Relaxed structures: Fdd2 Sr3P4(100) on Pm-3m BaSnO3(100)

1 cell of Sr3P4(100) on 3 of BaSnO3(100), with [001] along [011]; the film is strained by +0.8% and −0.1% in the plane and −0.2% along its normal. The learned potential PET-MAD placed the film on the substrate, for up to three pairs of terminations. DFT then relaxed up to 6 Å on each side of the interface, with the rest of the substrate held and the rest of the film rigid, and the same atoms of each slab alone.

The interface (15 Ba, 45 O, 28 P, 15 Sn and 21 Sr atoms), relaxed in r2SCAN+rVV10:
124
Lattice="4.1233 4.1233 0 -8.2465 4.1233 0 0 0 60.48" pbc="T T F"
O -2.065 2.06 7.573
O 2.059 2.06 7.573
O -2.065 6.183 7.573
Ba -8.245 4.122 7.697
Ba -4.122 4.122 7.697
Ba 0.001 4.122 7.697
Sn -2.063 2.059 9.612
O 0 2.06 9.633
Sn 2.06 2.059 9.612
O -6.184 4.122 9.633
O -2.061 4.122 9.633
O 2.062 4.122 9.633
O -4.123 6.183 9.633
Sn -2.063 6.183 9.612
O 0 6.183 9.633
O -2.063 2.062 11.682
O 2.061 2.062 11.682
Ba -4.126 4.12 11.711
Ba -0.002 4.12 11.711
Ba 4.121 4.12 11.711
O -2.063 6.185 11.682
O -4.123 2.062 13.746
Sn -2.062 2.062 13.746
O 0 2.062 13.746
Sn 2.062 2.062 13.746
O -6.185 4.123 13.746
O -2.062 4.123 13.746
O 2.062 4.123 13.746
O -4.123 6.185 13.746
Sn -2.062 6.185 13.746
Ba 0 0 15.807
O -2.062 2.062 15.807
O 2.062 2.062 15.807
Ba -4.123 4.123 15.807
Ba 0 4.123 15.807
O -2.062 6.185 15.807
O -4.123 2.062 17.869
Sn -2.062 2.062 17.869
O 0 2.062 17.869
Sn 2.062 2.062 17.869
O -6.185 4.123 17.869
O -2.062 4.123 17.869
O 2.062 4.123 17.869
O -4.123 6.185 17.869
Sn -2.062 6.185 17.869
Ba 0 0 19.93
O -2.062 2.062 19.93
O 2.062 2.062 19.93
Ba -4.123 4.123 19.93
Ba 0 4.123 19.93
O -2.062 6.185 19.93
O -4.123 6.18 21.942
Sn -2.063 2.045 22
O 0.017 2.075 22.002
O -6.204 4.141 21.971
O 2.084 4.108 21.978
Sn -6.169 6.189 21.98
Sn -2.07 6.192 21.995
O -0.008 6.183 22.016
O -2.061 4.121 22.066
Ba 0.018 0.046 23.953
Ba -4.122 4.093 23.978
O -2.181 6.362 24.05
O -2.006 1.906 24.052
Ba -0.03 4.064 24.065
O -6.082 6.186 24.122
O -2.179 4.115 25.76
O -0.095 6.181 25.786
Sn -2.052 6.121 26.115
O -4.079 6.568 26.145
O 0.217 2.034 26.158
Sn -2.207 2.127 26.179
Sn -6.055 6.081 26.218
O -6.008 4.092 26.737
Sr -0.052 0.217 27.892
O 2.391 2.526 28.182
P -1.364 5.168 28.557
Sr -4.768 4.501 28.916
P -2.041 3.114 29.069
Sr 0.915 3.605 29.728
P -2.141 4.786 30.593
P -7.18 4.744 30.793
P 3.303 4.477 31.904
P -0.695 4.675 32.163
Sr -2.724 2.577 33.01
Sr -2.776 6.694 33.029
Sr 1.396 2.402 33.167
P -0.735 0.442 34.208
P -4.806 4.442 34.357
P -0.686 2.378 35.317
P -4.855 2.505 35.464
Sr -6.908 4.596 36.643
Sr -2.805 4.565 36.619
Sr 1.364 4.555 36.595
P -4.831 2.484 37.766
P -4.96 6.688 37.925
P -2.899 2.561 38.88
P 1.355 2.48 39.035
Sr -0.746 0.445 40.18
Sr -4.821 4.555 40.209
Sr -0.725 4.591 40.153
P 1.326 2.504 41.332
P -2.744 6.503 41.481
P 1.376 4.44 42.441
P -2.794 4.567 42.589
Sr -4.867 2.503 43.743
Sr -0.698 2.493 43.719
Sr -4.847 6.658 43.767
P -2.769 4.546 44.89
P -7.021 4.626 45.05
P -0.837 4.622 46.004
P -0.707 0.418 46.159
Sr 1.352 2.439 47.286
Sr -2.802 2.643 47.275
Sr -2.73 6.613 47.328
P -0.776 0.391 48.392
P -4.649 4.95 49.121
P -0.763 2.26 49.609
P -4.835 2.757 49.566
Sr 0.976 4.521 50.333
Sr -7.122 4.265 50.723
Sr -2.721 3.837 51.678
P -1.232 6.478 51.823
P 0.144 5.289 52.942

The strained slab of Fdd2 Sr3P4(100) alone (28 P and 21 Sr atoms), relaxed in r2SCAN+rVV10:
49
Lattice="4.1233 4.1233 0 -8.2465 4.1233 0 0 0 40.32" pbc="T T F"
P -4.256 5.167 7.399
P -2.775 4.016 8.39
Sr -1.28 6.627 8.75
Sr -0.879 2.352 9.575
Sr -4.839 6.332 9.902
P -2.607 4.529 10.715
P -7.092 4.558 10.694
P -0.48 4.715 11.364
P -0.722 0.398 11.923
Sr 1.318 2.524 13.032
Sr -2.75 2.574 12.967
Sr -2.589 6.612 12.995
P -0.68 0.463 14.185
P -4.75 4.462 14.334
P -0.63 2.399 15.294
P -4.799 2.526 15.441
Sr -6.853 4.617 16.62
Sr -2.749 4.585 16.596
Sr 1.42 4.575 16.572
P -4.775 2.505 17.743
P -4.904 6.709 17.902
P -2.843 2.581 18.857
P 1.411 2.501 19.012
Sr -0.67 4.611 20.13
Sr -0.691 0.465 20.157
Sr -4.765 4.575 20.186
P 1.382 2.525 21.309
P -2.689 6.524 21.459
P 1.431 4.461 22.418
P -2.738 4.587 22.566
Sr -4.811 2.524 23.72
Sr -0.642 2.514 23.697
Sr -4.791 6.678 23.744
P -2.713 4.566 24.867
P -6.966 4.647 25.027
P -0.781 4.643 25.981
P -0.651 0.439 26.136
Sr 1.408 2.46 27.263
Sr -2.746 2.663 27.252
Sr -2.674 6.633 27.305
P -0.72 0.412 28.369
P -4.593 4.971 29.098
P -4.779 2.778 29.543
P -0.707 2.281 29.586
Sr 1.032 4.541 30.31
Sr -7.066 4.286 30.7
Sr -2.665 3.858 31.655
P -1.176 6.498 31.8
P 0.199 5.309 32.919

The interface (15 Ba, 45 O, 28 P, 15 Sn and 21 Sr atoms), relaxed in r2SCAN+rVV10:
124
Lattice="4.1233 4.1233 0 -8.2465 4.1233 0 0 0 60.48" pbc="T T F"
O -0.001 2.059 7.34
O -6.182 4.122 7.34
O -2.059 4.122 7.34
O 2.064 4.122 7.34
O -4.124 6.182 7.34
O -0.001 6.182 7.34
Sn -2.063 2.06 7.359
Sn 2.06 2.06 7.359
Sn -2.063 6.184 7.359
Ba -4.125 4.12 9.331
Ba -0.002 4.12 9.331
Ba -4.125 8.243 9.331
O -2.062 2.061 9.385
O 2.062 2.061 9.385
O -2.062 6.184 9.385
O -4.123 2.061 11.441
Sn -2.061 2.06 11.447
O 0.001 2.061 11.441
O -6.183 4.122 11.442
O -2.059 4.122 11.442
O 2.064 4.122 11.442
Sn -6.184 6.183 11.447
O -4.122 6.184 11.441
Sn -2.061 6.183 11.447
Ba 0 0 13.502
O -2.062 2.062 13.502
O 2.062 2.062 13.502
Ba -4.123 4.123 13.502
Ba 0 4.123 13.502
O -2.062 6.185 13.502
O -4.123 2.062 15.563
Sn -2.062 2.062 15.563
O 0 2.062 15.563
Sn 2.062 2.062 15.563
O -6.185 4.123 15.563
O -2.062 4.123 15.563
O 2.062 4.123 15.563
O -4.123 6.185 15.563
Sn -2.062 6.185 15.563
Ba 0 0 17.625
O -2.062 2.062 17.625
O 2.062 2.062 17.625
Ba -4.123 4.123 17.625
Ba 0 4.123 17.625
O -2.062 6.185 17.625
O -4.123 2.062 19.686
Sn -2.062 2.062 19.686
O 0 2.062 19.686
Sn 2.062 2.062 19.686
O -6.185 4.123 19.686
O -2.062 4.123 19.686
O 2.062 4.123 19.686
O -4.123 6.185 19.686
Sn -2.062 6.185 19.686
O -2.073 2.077 21.739
Ba -4.138 4.139 21.721
Ba 0 4.129 21.696
Ba -4.107 8.235 21.721
O 2.029 2.104 21.765
O -2.017 6.139 21.778
Sn -2.056 2.076 23.761
Sn 2.057 2.078 23.822
O -6.183 4.127 23.753
O -4.123 6.195 23.76
Sn -2.058 6.181 23.849
O -4.084 2.068 23.922
O -0.03 2.088 23.866
O -2.055 4.094 23.926
O 2.069 4.172 23.881
Ba 0.049 4.142 25.824
Ba -4.246 4.217 25.808
O -6.17 6.151 25.834
Ba -4.04 8.204 25.806
O -2.112 6.236 25.872
O -1.979 1.974 26.044
P -2.067 2.376 27.655
P 2.186 4.437 28.687
Sr 0.144 2.39 29.766
Sr -3.961 6.536 29.835
Sr -4.054 2.353 29.888
P 2.2 4.461 30.948
P -2.034 4.485 31.006
P 0.029 0.393 32.048
P -3.988 4.44 32.145
Sr 2.198 2.42 33.319
Sr -1.928 6.492 33.343
Sr -1.888 2.407 33.371
P -3.992 4.471 34.484
P 0.184 4.347 34.633
P -3.942 6.407 35.593
P 0.135 2.411 35.74
Sr -6.016 4.46 36.871
Sr -1.918 4.502 36.918
Sr 2.185 4.47 36.894
P 0.16 2.39 38.041
P -4.093 2.47 38.201
P 2.092 2.466 39.155
P -1.901 6.509 39.31
Sr 0.142 0.373 40.429
Sr -4.003 4.474 40.456
Sr 0.169 4.46 40.484
P -1.93 6.533 41.608
P -1.877 2.285 41.757
P -6.004 4.346 42.717
P 2.197 4.472 42.864
Sr -3.98 2.44 44.043
Sr 0.124 2.409 44.019
Sr -3.954 6.522 43.995
P 2.221 4.451 45.166
P -2.031 4.532 45.325
P 0.03 0.405 46.279
P -3.963 4.447 46.435
Sr -1.863 2.395 47.604
Sr 2.188 2.548 47.55
Sr -1.904 6.468 47.561
P -4.032 4.42 48.668
P 0.341 4.856 49.397
P 0.155 2.663 49.841
P -4.019 6.289 49.885
Sr -6.403 4.426 50.609
Sr -2.132 4.171 50.999
Sr 2.269 3.743 51.953
P -0.365 2.26 52.099
P 1.011 1.071 53.217
